Relaxed point defects in ScAl3N4 (Amm2)

Each is one defect in a periodic cell, named by the atoms that it adds and removes. Nearby atoms may have rearranged, and its site needn't be the most stable one. Unless it was free, the lattice is the bulk crystal's, which may come from another functional.

One interstitial Cl atom (Al27ClN36Sc9, charge -1), loosely relaxed in r2SCAN:
73
Lattice="9.5206 0 0 3.1735 0 -9.0105 0 9.5798 -4.5052" pbc="T T T"
Sc 9.514 9.465 -13.426
Sc 12.653 9.49 -13.415
N 7.907 9.572 -12.23
Cl 11.098 7.036 -11.911
Al 7.93 4.762 -11.245
Al 7.914 8.019 -11.211
Al 4.746 8.056 -11.215
Al 11.07 8.741 -10.757
N 3.135 4.645 -10.244
N 6.328 4.706 -10.191
N 9.517 4.654 -10.205
N 6.326 8.068 -10.162
N 3.237 8.32 -10.049
N 9.413 8.263 -10.026
Sc 3.121 6.449 -9.17
Al 3.154 3.142 -9.068
Sc 9.511 6.409 -9.068
Sc 6.328 0.039 -9.005
Al 6.326 3.193 -9.016
Al 9.498 3.167 -8.999
Sc 6.32 6.371 -8.985
N 11.127 3.276 -7.951
N 4.702 3.166 -7.941
N 7.912 3.151 -7.885
N 11.124 6.478 -7.858
N 7.947 6.332 -7.785
N 4.647 6.425 -7.848
N 7.859 9.474 -7.774
N 4.752 0.032 -7.725
N 11.073 0.299 -7.674
Al 4.637 4.794 -6.888
Al 1.652 4.869 -6.886
Al 4.728 7.946 -6.751
Al 1.558 7.985 -6.76
Al 4.746 1.626 -6.721
Al 7.915 1.583 -6.724
Al 11.071 1.846 -6.699
Al 7.92 4.754 -6.749
Al 7.91 7.865 -6.739
N 6.169 4.769 -5.96
N 9.658 4.804 -5.931
N 6.333 1.512 -5.656
N 3.147 4.946 -5.736
N 6.327 7.779 -5.686
N 9.489 7.82 -5.679
N 3.142 7.922 -5.677
N 3.156 1.627 -5.626
N 9.486 1.599 -5.618
Al 6.303 6.148 -4.686
Al 9.502 6.186 -4.671
Al 6.327 0.013 -4.469
Sc 3.173 3.309 -4.469
Sc 6.446 3.269 -4.486
Al 3.146 6.411 -4.515
Al 9.397 0.143 -4.352
Al 3.232 0.162 -4.359
Sc 9.387 3.332 -4.445
N 7.894 5.051 -4.164
N 1.53 6.391 -3.361
N 4.766 6.367 -3.364
N 4.785 0.043 -3.276
N 1.558 0.063 -3.33
N 1.551 3.211 -3.249
N 4.792 3.201 -3.242
N 7.91 2.8 -3.122
Al 7.898 4.451 -2.297
Al 4.786 1.648 -2.193
Al 1.552 1.65 -2.217
Al 1.561 4.771 -2.246
Al 7.886 1.39 -2.089
N 3.16 1.712 -1.188
N 9.53 1.559 -1.105
N 6.298 1.587 -1.049

One interstitial Cl atom (Al27ClN36Sc9, charge +1), loosely relaxed in r2SCAN:
73
Lattice="9.5206 0 0 3.1735 0 -9.0105 0 9.5798 -4.5052" pbc="T T T"
N 4.775 9.56 -12.271
Cl 8.458 5.864 -11.602
Al 4.783 7.987 -11.27
Al 11.145 8.016 -11.281
Al 7.952 8.293 -11.233
Al 7.856 3.979 -10.805
N 3.176 4.672 -10.204
N 3.196 8.044 -10.217
N 6.385 8.088 -10.23
N 9.553 8.151 -10.227
N 6.263 4.531 -10.084
N 9.573 4.48 -10.078
Sc 6.389 6.347 -9.085
Sc 9.531 6.362 -9.116
Al 3.175 3.164 -9.013
Sc 3.195 6.362 -9.033
Al 3.184 9.544 -9.043
Al 6.263 3.081 -8.885
Al 9.585 3.051 -8.892
N 7.929 3.21 -7.861
N 4.778 9.482 -7.935
N 11.13 0.004 -7.782
N 7.938 0.19 -7.784
N 4.72 3.14 -7.811
N 11.149 3.151 -7.828
N 4.811 6.333 -7.812
N 7.981 6.385 -7.834
N 11.094 6.367 -7.819
Al 8.006 7.992 -6.856
Al 1.595 4.804 -6.777
Al 4.771 4.795 -6.769
Al 7.965 4.83 -6.787
Al 4.795 7.916 -6.836
Al 1.585 7.969 -6.832
Al 4.754 1.532 -6.724
Al 11.132 1.55 -6.734
Al 7.936 1.665 -6.716
N 6.428 7.941 -5.857
N 3.176 7.919 -5.82
N 3.18 1.464 -5.679
N 6.35 1.528 -5.669
N 9.54 1.546 -5.692
N 3.194 4.888 -5.701
N 6.367 4.903 -5.717
N 9.539 4.891 -5.71
N 9.553 7.887 -5.731
Al 3.097 6.447 -4.663
Al 6.496 6.483 -4.726
Al 6.368 0.002 -4.529
Al 9.559 0.044 -4.53
Sc 3.17 3.163 -4.529
Sc 6.323 3.213 -4.494
Sc 9.524 3.213 -4.51
Al 9.557 6.391 -4.541
Sc 3.184 9.534 -4.515
Sc 6.357 9.51 -4.509
Sc 0.02 9.569 -4.533
N 4.764 6.987 -3.787
N 1.606 0.008 -3.397
N 7.971 0.025 -3.418
N 1.638 6.365 -3.378
N 7.967 6.396 -3.405
N 4.733 2.944 -3.258
N 1.604 3.173 -3.267
N 7.916 3.175 -3.269
Al 4.773 1.385 -2.266
Al 1.604 1.6 -2.258
Al 7.94 1.598 -2.259
Al 1.593 4.723 -2.244
Al 7.951 4.714 -2.245
N 3.201 1.647 -1.166
N 6.348 1.61 -1.169
N 9.533 1.683 -1.199

One interstitial Cl atom (Al27ClN36Sc9, atomic moments summing to 0.8 μB), loosely relaxed in r2SCAN:
73
Lattice="9.5206 0 0 3.1735 0 -9.0105 0 9.5798 -4.5052" pbc="T T T"
Sc 9.518 9.48 -13.441
Sc 12.649 9.508 -13.437
N 7.914 9.574 -12.241
Cl 11.107 7.029 -11.864
Al 7.917 8.025 -11.217
Al 4.735 8.052 -11.22
Al 11.078 8.766 -10.736
N 3.134 4.645 -10.238
N 9.51 4.648 -10.211
N 6.325 4.697 -10.198
N 6.323 8.065 -10.177
N 3.239 8.308 -10.035
N 9.414 8.268 -10.03
Al 3.158 3.149 -9.052
Sc 3.128 6.441 -9.141
Sc 9.521 6.416 -9.087
Sc 6.326 0.024 -9.004
Al 6.321 3.183 -9.024
Al 9.498 3.164 -9.005
Sc 6.318 6.373 -9.005
Al 6.324 9.574 -8.981
N 7.911 3.141 -7.902
N 4.712 3.164 -7.924
N 11.118 3.279 -7.939
N 7.948 6.343 -7.809
N 4.67 6.402 -7.826
N 11.112 6.461 -7.842
N 7.857 9.494 -7.781
N 4.74 0.022 -7.737
N 11.077 0.285 -7.682
Al 4.672 4.781 -6.862
Al 1.627 4.859 -6.865
Al 7.924 4.749 -6.834
Al 4.731 7.942 -6.75
Al 7.91 7.873 -6.751
Al 1.562 7.984 -6.763
Al 4.734 1.605 -6.73
Al 7.917 1.576 -6.729
Al 11.077 1.835 -6.712
N 6.239 4.752 -5.909
N 9.598 4.797 -5.894
N 6.324 1.494 -5.665
N 3.15 4.929 -5.728
N 6.332 7.784 -5.688
N 9.489 7.829 -5.688
N 3.145 7.912 -5.68
N 3.15 1.61 -5.627
N 9.496 1.591 -5.621
Al 6.263 6.185 -4.684
Al 9.55 6.228 -4.677
Sc 6.369 3.205 -4.494
Sc 3.164 3.289 -4.47
Sc 9.445 3.293 -4.451
Al 3.149 6.407 -4.517
Al 9.398 0.133 -4.35
Al 3.237 0.153 -4.35
N 7.9 5.266 -4.032
N 1.531 6.384 -3.369
N 4.768 6.364 -3.37
N 4.788 0.033 -3.275
N 1.558 0.058 -3.331
N 7.9 2.858 -3.194
N 1.553 3.202 -3.241
N 4.773 3.183 -3.236
Al 7.897 4.448 -2.253
Al 1.552 1.639 -2.211
Al 4.778 1.629 -2.185
Al 1.56 4.771 -2.243
Al 4.748 4.757 -2.237
Al 7.883 1.432 -2.128
N 3.155 1.699 -1.185
N 6.313 1.604 -1.073
N 9.511 1.59 -1.126
